Relaxed surfaces of Sc5HfN4 (C2/m)

Miller indices refer to the conventional cell with roughly a = 14.0 Å, b = 3.2 Å, c = 6.5 Å, beta = 103.4°. A slab's termination, or an adsorbate's site, needn't be the most stable one. Unless it was free, the lattice is the bulk crystal's, which may come from another functional.

A (100) slab with HfN2Sc5 beyond the crystal's formula (Hf4N14Sc20), relaxed in r2SCAN:
38
Lattice="3.2049 0 0 0 12.9142 0 0 0 26.2769" pbc="T T F"
Sc 1.602 1.479 7.599
Sc 1.602 4.831 7.62
Sc 1.602 8.081 7.623
Sc 1.602 11.431 7.594
N 0 12.912 7.553
Sc 0 3.24 9.742
Hf 0 6.458 9.727
Sc 0 9.696 9.744
N 1.602 1.572 9.767
N 1.602 4.832 9.753
N 1.602 8.079 9.758
N 1.602 11.33 9.766
Hf 0 12.906 9.806
Sc 1.602 7.979 11.937
N 0 0.014 12.035
Sc 1.602 1.521 11.976
Sc 1.602 4.946 11.99
N 0 6.473 11.983
Sc 1.602 11.392 12.053
N 1.602 4.833 14.242
Sc 0 6.37 14.224
Sc 0 3.326 14.301
Sc 0 9.782 14.34
N 1.602 11.288 14.294
Sc 0 12.815 14.287
N 0 0.015 16.523
Sc 1.602 1.607 16.534
N 0 3.275 16.51
Hf 1.602 4.855 16.471
N 0 6.431 16.511
Sc 1.602 8.065 16.533
N 0 9.682 16.519
Hf 1.602 11.303 16.55
Sc 0 0.016 18.657
Sc 0 3.368 18.678
N 1.602 4.85 18.724
Sc 0 6.33 18.683
Sc 0 9.68 18.654

A (100) slab with HfN2Sc5 beyond the crystal's formula (Hf2N6Sc10), relaxed in r2SCAN:
18
Lattice="3.2049 0 0 0 6.4571 0 0 0 26.2769" pbc="T T F"
Sc 0 0.015 7.624
Sc 0 3.201 7.627
Sc 1.602 4.851 9.745
N 0 0.008 9.768
Hf 1.602 1.607 9.778
N 0 3.207 9.767
Sc 0 0.094 12.02
N 1.602 1.626 12.006
Sc 0 3.138 11.951
Sc 1.602 1.522 14.257
Sc 1.602 4.936 14.326
N 0 6.448 14.271
Hf 0 0.01 16.499
N 1.602 1.609 16.509
Sc 0 3.222 16.531
N 1.602 4.867 16.51
Sc 1.602 1.602 18.653
Sc 1.602 4.873 18.65
